Relaxed surfaces of Mg2Ni3Pt (R-3m)

Miller indices refer to the conventional cell with roughly a = 4.9 Å, c = 12.3 Å. A slab's termination, or an adsorbate's site, needn't be the most stable one. Unless it was free, the lattice is the bulk crystal's, which may come from another functional.

A (0001) slab (6 Mg, 9 Ni and 3 Pt atoms, net moment 3.9 μB), relaxed in r2SCAN with the first 6 atoms held:
18
Lattice="4.7771 0 0 -2.3886 4.1371 0 0 0 25.3775" pbc="T T F"
Mg 0 2.758 11.357
Pt 0 0 11.922
Mg 2.389 1.379 12.487
Ni 0 1.379 14.021
Ni -1.194 3.448 14.021
Ni 1.194 3.448 14.021
Mg 0 0 7.293
Pt 2.389 1.379 7.707
Mg 0 2.758 8.338
Ni 1.196 0.691 9.818
Ni 3.581 0.691 9.818
Ni 2.389 2.756 9.818
Mg 2.389 1.379 15.578
Pt 0 2.758 16.105
Mg 0 0 16.844
Ni 2.389 0.019 18.142
Ni 1.21 2.059 18.142
Ni 3.567 2.059 18.142

A (0001) slab (12 Mg, 18 Ni and 6 Pt atoms, net moment 8.5 μB), relaxed in r2SCAN with the first 16 atoms held:
36
Lattice="4.7771 0 0 0 8.2742 0 0 0 26.9106" pbc="T T F"
Mg 0 2.758 11.357
Mg 2.389 6.895 11.357
Pt 0 0 11.922
Pt 2.389 4.137 11.922
Mg 2.389 1.379 12.487
Mg 0 5.516 12.487
Ni 0 1.379 14.021
Ni 1.194 3.448 14.021
Ni 3.583 3.448 14.021
Ni 2.389 5.516 14.021
Ni 1.194 7.585 14.021
Ni 3.583 7.585 14.021
Mg 2.389 1.379 15.554
Mg 0 5.516 15.554
Pt 0 2.758 16.119
Pt 2.389 6.895 16.119
Mg 0 0.029 7.33
Pt 2.389 1.247 7.737
Pt 0 5.643 7.747
Mg 0 2.865 8.284
Mg 2.389 6.777 8.281
Ni 1.191 0.71 9.839
Ni 3.587 0.71 9.839
Ni 2.389 2.758 9.786
Ni 1.18 4.823 9.836
Ni 3.597 4.823 9.836
Ni 0 6.89 9.866
Mg 0 8.273 16.594
Mg 2.389 4.137 16.834
Ni 2.389 0.007 18.224
Ni 1.207 2.019 18.174
Ni 3.57 2.019 18.174
Ni 0 4.165 18.161
Ni 1.159 6.224 18.174
Ni 3.618 6.224 18.174
Mg 0 0.003 19.482

A (01-12) slab (12 Mg, 18 Ni and 6 Pt atoms, net moment 8 μB), relaxed in r2SCAN:
36
Lattice="4.7771 0 0 0 10.0441 0 0 0 24.6921" pbc="T T F"
Ni 1.15 6.399 7.28
Ni 3.627 6.399 7.28
Mg 0 4.058 8.08
Mg 0 8.913 8.086
Ni 2.389 5.232 8.884
Pt 2.389 7.802 8.879
Ni 2.389 0.29 8.953
Pt 2.389 2.691 8.951
Mg 0 1.543 9.744
Mg 0 6.537 9.758
Ni 1.187 4.121 10.614
Ni 3.59 4.121 10.614
Ni 1.187 9.17 10.597
Ni 3.591 9.17 10.597
Mg 2.389 1.707 11.516
Mg 2.389 6.733 11.493
Pt 0 0.478 12.346
Pt 0 5.5 12.346
Ni 0 8.006 12.315
Ni 0 2.993 12.377
Mg 2.389 4.267 13.199
Mg 2.389 9.293 13.176
Ni 1.187 1.83 14.095
Ni 3.591 1.83 14.095
Ni 1.187 6.878 14.079
Ni 3.59 6.878 14.079
Mg 0 4.463 14.934
Mg 0 9.457 14.948
Ni 2.389 0.665 15.74
Pt 2.389 8.309 15.741
Pt 2.389 3.198 15.813
Ni 2.389 5.767 15.808
Mg 0 2.087 16.606
Mg 0 6.942 16.612
Ni 1.15 4.601 17.413
Ni 3.627 4.601 17.413

A (01-15) slab (20 Mg, 30 Ni and 10 Pt atoms, net moment 13.5 μB), relaxed in r2SCAN:
60
Lattice="4.7771 0 0 0 16.144 0 0 0 25.075" pbc="T T F"
Ni 2.389 3.234 7.366
Mg 2.389 15.146 8.044
Mg 0 7.097 8.059
Ni 1.213 1.501 8.289
Ni 3.564 1.501 8.289
Pt 2.389 5.477 8.264
Ni 1.149 9.645 8.335
Ni 3.628 9.645 8.335
Pt 0 13.474 8.281
Mg 0 4.041 8.381
Mg 2.389 12.137 8.454
Ni 2.389 7.825 9.199
Ni 0 15.815 9.22
Mg 2.389 3.474 10.13
Mg 0 11.551 10.184
Pt 0 1.97 10.388
Ni 1.193 6.082 10.374
Ni 3.584 6.082 10.374
Pt 2.389 10.078 10.416
Ni 1.193 14.108 10.394
Ni 3.584 14.108 10.394
Mg 2.389 0.528 10.621
Mg 0 8.623 10.646
Ni 0 4.282 11.424
Ni 2.389 12.345 11.498
Mg 2.389 8.013 12.317
Mg 0 16.077 12.286
Ni 1.192 2.521 12.516
Ni 3.585 2.521 12.516
Pt 0 6.546 12.538
Pt 2.389 14.618 12.538
Ni 1.192 10.571 12.559
Ni 3.585 10.571 12.559
Mg 2.389 5.08 12.758
Mg 0 13.159 12.789
Ni 2.389 0.748 13.577
Ni 0 8.811 13.651
Mg 0 4.469 14.429
Mg 2.389 12.565 14.454
Pt 2.389 3.014 14.66
Ni 1.193 7.011 14.702
Ni 3.584 7.011 14.702
Pt 0 11.123 14.687
Ni 1.193 15.128 14.681
Ni 3.584 15.128 14.681
Mg 0 1.541 14.891
Mg 2.389 9.618 14.945
Ni 2.389 5.267 15.876
Ni 0 13.421 15.855
Mg 2.389 0.956 16.622
Ni 1.149 3.448 16.74
Ni 3.628 3.448 16.74
Mg 0 9.051 16.694
Pt 2.389 7.615 16.811
Ni 1.213 11.591 16.786
Ni 3.564 11.591 16.786
Pt 0 15.762 16.794
Mg 0 5.996 17.016
Mg 2.389 14.09 17.031
Ni 2.389 9.859 17.709

A (11-23) slab (20 Mg, 30 Ni and 10 Pt atoms, net moment 13.9 μB), relaxed in r2SCAN:
60
Lattice="5.022 0 0 -0.4779 15.9123 0 0 0 24.6995" pbc="T T F"
Ni 0.898 14.094 7.368
Mg 3.913 1.835 8
Mg 1.157 9.76 7.992
Ni 1.336 0.246 8.238
Ni 3.63 8.142 8.236
Ni 2.519 4.333 8.295
Pt -0.06 4.36 8.311
Pt 2.23 12.245 8.269
Ni -0.255 12.262 8.252
Mg 3.496 14.712 8.376
Mg 1.25 6.755 8.471
Ni 1.371 2.478 9.12
Ni 3.65 10.352 9.097
Mg 3.798 6.077 10.035
Mg 1.043 14.044 10.001
Ni 0.21 0.666 10.24
Pt 2.74 0.672 10.25
Ni 2.492 8.574 10.235
Ni 1.407 4.618 10.305
Pt -0.004 8.586 10.262
Ni 3.666 12.539 10.271
Mg 3.984 3.186 10.582
Mg 1.231 11.121 10.556
Ni 1.375 6.775 11.348
Ni 3.635 14.737 11.285
Mg 3.788 10.368 12.037
Mg 1.517 2.418 12.061
Ni 4.125 0.973 12.35
Ni 1.375 8.929 12.35
Pt -0.002 12.913 12.324
Ni 2.51 12.911 12.33
Ni 0.24 4.948 12.37
Pt 2.752 4.946 12.376
Mg 1.233 15.441 12.639
Mg 3.984 7.491 12.662
Ni 4.137 3.122 13.415
Ni 1.375 11.084 13.352
Mg 1.519 6.738 14.143
Mg 3.788 14.673 14.117
Pt 0.488 1.275 14.45
Ni 4.106 5.32 14.428
Pt 2.754 9.273 14.438
Ni 1.343 13.241 14.394
Ni 3.018 1.281 14.459
Ni 0.258 9.285 14.465
Mg 1.707 3.815 14.698
Mg 3.974 11.782 14.664
Ni 4.122 7.506 15.602
Ni 1.379 15.381 15.58
Mg 1.5 11.103 16.228
Mg 4.276 3.147 16.323
Pt 0.52 5.613 16.431
Ni 3.005 5.597 16.448
Ni 0.231 13.525 16.405
Pt 2.81 13.498 16.389
Ni 1.892 1.7 16.461
Ni 4.142 9.717 16.464
Mg 4.337 0.111 16.7
Mg 1.593 8.099 16.708
Ni 1.851 3.765 17.331

A (10-14) slab (10 Mg, 15 Ni and 5 Pt atoms, net moment 6.4 μB), relaxed in r2SCAN with the first 12 atoms held:
30
Lattice="4.7771 0 0 0 6.9312 0 0 0 25.625" pbc="T T F"
Ni 1.194 1.473 10.918
Ni 3.583 1.473 10.918
Mg 0 4.048 10.95
Mg 2.389 5.83 10.885
Ni 2.389 3.119 12.17
Pt 0 6.585 12.17
Mg 0 2.191 13.39
Ni 1.194 4.766 13.423
Ni 3.583 4.766 13.423
Mg 2.389 0.409 13.455
Pt 2.389 2.946 14.675
Ni 0 6.412 14.675
Ni 2.389 3.419 7.232
Pt 0 0.14 7.274
Mg 0 2.563 8.339
Mg 2.389 0.693 8.364
Ni 1.182 5.104 8.401
Ni 3.595 5.104 8.401
Pt 2.389 3.277 9.649
Ni 0 6.734 9.686
Ni 1.196 1.132 15.935
Ni 3.582 1.132 15.935
Mg 0 3.756 15.889
Mg 2.389 5.487 15.856
Ni 2.389 2.757 17.21
Pt 0 6.293 17.245
Mg 2.389 0.089 18.29
Mg 0 2.011 18.251
Ni 1.213 4.426 18.274
Ni 3.564 4.426 18.274

A (10-17) slab (28 Mg, 42 Ni and 14 Pt atoms, net moment 18.6 μB), relaxed in r2SCAN:
84
Lattice="9.5543 0 0 -2.3886 10.5261 0 0 0 25.8666" pbc="T T F"
Ni 7.164 2.536 7.243
Mg 2.397 6.903 7.631
Mg 7.157 6.861 7.636
Pt 2.4 9.774 8.039
Pt 7.154 9.774 8.035
Ni 5.947 4.414 8.071
Ni 8.383 4.413 8.067
Ni 1.195 4.487 8.116
Ni 3.586 4.486 8.122
Mg 0.031 1.924 8.477
Mg 4.746 1.925 8.484
Ni -0.006 6.266 8.864
Ni 4.783 6.258 8.893
Mg 2.387 0.08 9.007
Mg 7.167 0.114 8.959
Pt 2.387 2.869 9.547
Pt 7.167 2.891 9.627
Ni -1.207 8.196 9.615
Ni 1.202 8.202 9.625
Ni 3.579 8.202 9.64
Ni 5.978 8.196 9.629
Mg 2.391 5.664 10.308
Mg 7.163 5.653 10.308
Ni 2.394 10.064 10.489
Ni 7.16 10.063 10.485
Mg 0.004 3.95 10.689
Mg 4.774 3.954 10.695
Ni 3.583 1.449 11.248
Ni 1.195 1.451 11.251
Ni 5.97 1.459 11.279
Ni 8.361 1.46 11.283
Pt -0.004 6.756 11.292
Pt 4.78 6.772 11.324
Mg -0.001 9.482 11.874
Mg 4.778 9.496 11.869
Ni 2.39 3.363 12.046
Ni 7.164 3.363 12.096
Mg 2.391 7.787 12.373
Mg 7.163 7.786 12.37
Pt 0 0 12.933
Pt 4.777 0 12.933
Ni -1.194 5.263 12.933
Ni 1.194 5.26 12.919
Ni 3.583 5.263 12.933
Ni 5.972 5.267 12.947
Mg 0.003 2.74 13.496
Mg 4.775 2.739 13.494
Ni 0.002 7.164 13.77
Ni 4.776 7.163 13.821
Mg 2.387 1.03 13.997
Mg 7.167 1.044 13.993
Pt 2.386 3.754 14.543
Pt 7.169 3.771 14.574
Ni -1.195 9.066 14.583
Ni 1.196 9.067 14.587
Ni 3.583 9.077 14.619
Ni 5.971 9.076 14.616
Mg 2.392 6.572 15.171
Mg 7.162 6.576 15.178
Ni 0.006 0.463 15.381
Ni 4.772 0.462 15.378
Mg 0.002 4.874 15.558
Mg 4.775 4.862 15.558
Ni 1.188 2.33 16.238
Ni 3.586 2.324 16.226
Ni 5.964 2.324 16.242
Pt -0.001 7.635 16.24
Ni 8.373 2.33 16.252
Pt 4.778 7.657 16.319
Mg -0.002 10.412 16.908
Mg 4.779 10.447 16.86
Ni 2.382 4.268 16.973
Ni 7.171 4.26 17.003
Mg 2.419 8.602 17.383
Mg 7.135 8.602 17.39
Ni 3.58 6.04 17.744
Pt 0.011 0.752 17.832
Pt 4.766 0.752 17.828
Ni 5.971 6.039 17.75
Ni -1.218 6.113 17.799
Ni 1.219 6.113 17.795
Mg 4.768 3.623 18.236
Mg 0.008 3.665 18.23
Ni 0.002 7.99 18.623

A (20-25) slab (28 Mg, 42 Ni and 14 Pt atoms, net moment 19.3 μB), relaxed in r2SCAN:
84
Lattice="9.5543 0 0 -2.3886 10.8627 0 0 0 25.5088" pbc="T T F"
Pt 0.001 0.092 7.319
Mg 2.38 6.219 7.563
Mg 7.173 6.249 7.563
Ni 2.385 3.287 7.988
Ni 7.169 3.276 7.988
Ni -1.196 8.821 8.037
Ni 5.975 8.822 8.033
Ni 1.222 8.776 8.102
Ni 3.552 8.779 8.098
Mg 2.382 0.364 8.546
Mg 7.173 0.364 8.547
Pt -0.01 6.793 8.801
Pt 4.787 6.788 8.771
Mg 0 2.211 8.895
Mg 4.778 2.188 8.972
Ni 1.194 4.68 9.479
Ni 3.584 4.675 9.463
Ni 5.974 4.676 9.458
Ni 8.357 4.681 9.474
Ni 2.388 10.181 9.511
Ni 7.166 10.077 9.612
Mg 2.389 7.197 10.238
Mg 7.164 7.209 10.239
Pt 2.38 2.621 10.349
Pt 7.174 2.62 10.35
Mg 0.002 8.944 10.561
Mg 4.774 8.941 10.555
Ni 3.581 0.58 11.135
Ni 5.973 0.577 11.139
Ni 4.779 5.967 11.123
Ni 1.194 0.563 11.176
Ni 8.36 0.56 11.179
Ni -0.002 5.956 11.155
Mg -0.001 3.054 11.779
Mg 4.778 3.066 11.783
Pt 2.384 9.392 11.95
Pt 7.17 9.374 11.995
Mg 2.387 4.796 12.094
Mg 7.167 4.796 12.096
Ni 3.582 7.32 12.739
Ni 2.389 1.88 12.754
Ni 7.166 1.88 12.754
Ni -1.194 7.302 12.769
Ni 1.194 7.311 12.754
Ni 5.971 7.311 12.754
Mg 0.002 9.827 13.415
Mg 4.776 9.827 13.413
Pt 4.773 5.249 13.514
Pt 0.004 5.23 13.559
Mg -0.001 0.694 13.726
Mg 4.778 0.706 13.73
Ni 3.583 3.197 14.333
Ni 5.971 3.2 14.33
Ni 1.196 3.18 14.374
Ni 8.358 3.183 14.37
Ni 2.391 8.667 14.354
Ni 7.164 8.655 14.386
Mg 2.387 5.678 14.948
Mg 7.168 5.681 14.954
Pt 2.397 1.139 15.159
Pt 7.158 1.139 15.159
Mg -0.001 7.426 15.27
Mg 4.778 7.413 15.269
Ni 4.777 4.545 15.896
Ni 0.001 4.442 15.998
Ni -1.195 9.948 16.046
Ni 1.195 9.942 16.03
Ni 3.586 9.941 16.034
Ni 5.969 9.947 16.051
Mg -0.001 1.572 16.537
Mg 4.778 1.549 16.614
Pt 2.399 7.829 16.708
Pt 7.156 7.835 16.738
Mg 2.395 3.396 16.963
Mg 7.159 3.395 16.962
Ni -1.164 5.844 17.411
Ni 1.166 5.846 17.407
Ni 2.392 0.473 17.521
Ni 7.163 0.484 17.52
Ni 3.585 5.802 17.472
Ni 5.968 5.8 17.476
Mg 0.008 8.403 17.945
Mg 4.769 8.373 17.946
Pt 4.776 3.668 18.19

A (11-26) slab (28 Mg, 42 Ni and 14 Pt atoms, net moment 19.3 μB), relaxed in r2SCAN:
84
Lattice="8.2742 0 0 -2.7581 12.7177 0 0 0 25.3553" pbc="T T F"
Ni -0.539 7.505 7.244
Ni 0.563 1.296 7.339
Mg 1.441 5.577 7.713
Mg 4.217 11.984 7.721
Ni 6.897 2.206 8.096
Pt 4.143 5.558 8.068
Ni 1.451 8.467 8.082
Pt -1.351 11.853 8.054
Mg 6.846 4.963 8.352
Mg 1.316 11.27 8.413
Ni 0.619 3.13 8.749
Ni -0.645 9.468 8.659
Ni 4.858 3.197 8.774
Ni 3.357 9.467 8.776
Mg 2.785 1.328 8.907
Mg 5.517 7.67 8.955
Pt 5.434 0.825 9.449
Ni 2.752 4.029 9.511
Ni 5.522 10.325 9.466
Pt -0.022 7.156 9.555
Mg 0.036 0.473 9.969
Mg 2.794 6.824 10.017
Ni 3.428 11.261 10.234
Ni 0.674 4.899 10.334
Ni -0.692 11.179 10.335
Ni 4.826 4.893 10.352
Mg 6.877 2.982 10.689
Mg 1.368 9.316 10.712
Pt 1.387 2.615 11.08
Ni 6.893 5.808 11.141
Pt 4.163 8.984 11.114
Ni 1.363 12.143 11.082
Mg 4.121 2.236 11.47
Mg -1.39 8.589 11.525
Ni 6.192 0.33 11.842
Ni 2.071 0.318 11.865
Ni 0.684 6.709 11.924
Ni 4.833 6.699 11.935
Mg 5.506 11.137 12.237
Mg 2.756 4.771 12.267
Ni -0.006 1.216 12.648
Pt 5.516 4.408 12.678
Ni 2.764 7.6 12.707
Pt 0 10.767 12.678
Mg 0.002 4.045 13.088
Mg 2.769 10.396 13.118
Ni 2.074 2.107 13.432
Ni 6.199 2.116 13.421
Ni 0.687 8.497 13.49
Ni 4.841 8.485 13.513
Mg 4.148 0.227 13.831
Mg -1.363 6.58 13.885
Ni 4.139 3.008 14.214
Pt 4.112 12.549 14.241
Pt 1.371 6.2 14.275
Ni -1.363 9.39 14.273
Mg -1.368 12.218 14.643
Mg 4.155 5.834 14.666
Ni 2.084 3.916 15.021
Ni 6.206 3.923 15.003
Ni 0.692 10.354 15.021
Ni 4.846 10.272 15.121
Mg -0.035 1.992 15.338
Mg 2.722 8.343 15.386
Pt 2.78 1.659 15.8
Ni 0.006 4.786 15.844
Pt 5.598 7.99 15.906
Ni 2.753 11.208 15.89
Mg 5.515 1.145 16.4
Mg -0.027 7.488 16.448
Ni 6.175 5.618 16.581
Ni 2.139 5.686 16.606
Ni 4.918 12.066 16.579
Ni 0.645 12.065 16.696
Mg -1.316 10.263 16.942
Mg 4.186 3.852 17.003
Ni 1.307 0.348 17.273
Pt 6.889 3.257 17.287
Ni 4.135 6.609 17.259
Pt 1.351 9.68 17.301
Mg 1.318 3.238 17.642
Mg 4.057 9.549 17.635
Ni 2.195 7.52 18.016
Ni 3.297 1.311 18.111
